Relaxed crystal structures

CuV3O8 (P-1), relaxed in r2SCAN+U:
{"group": "P-1", "cell": {"a": 4.902, "b": 5.162, "c": 6.466, "alpha": 83.39, "beta": 88.96, "gamma": 67.03}, "sites": [["Cu", "1a", 0, 0, 0], ["V", "1b", 0, 0, 0.5], ["V", "2i", 0.3638, 0.3286, 0.7293], ["O", "2i", 0.2215, 0.2369, 0.9446], ["O", "2i", 0.2348, 0.2177, 0.5345], ["O", "2i", 0.2412, 0.8365, 0.2591], ["O", "2i", 0.2446, 0.7013, 0.6855]]}

MgV3O8 (C2/m), relaxed in r2SCAN+U:
{"group": "C2/m", "cell": {"a": 8.246, "b": 5.583, "c": 6.193, "beta": 90.75}, "sites": [["Mg", "2a", 0, 0, 0], ["V", "2c", 0, 0, 0.5], ["V", "4i", 0.3575, 0, 0.258], ["O", "4i", 0.2233, 0, 0.4677], ["O", "4i", 0.2502, 0, 0.036], ["O", "8j", 0.024, 0.2371, 0.7347]]}
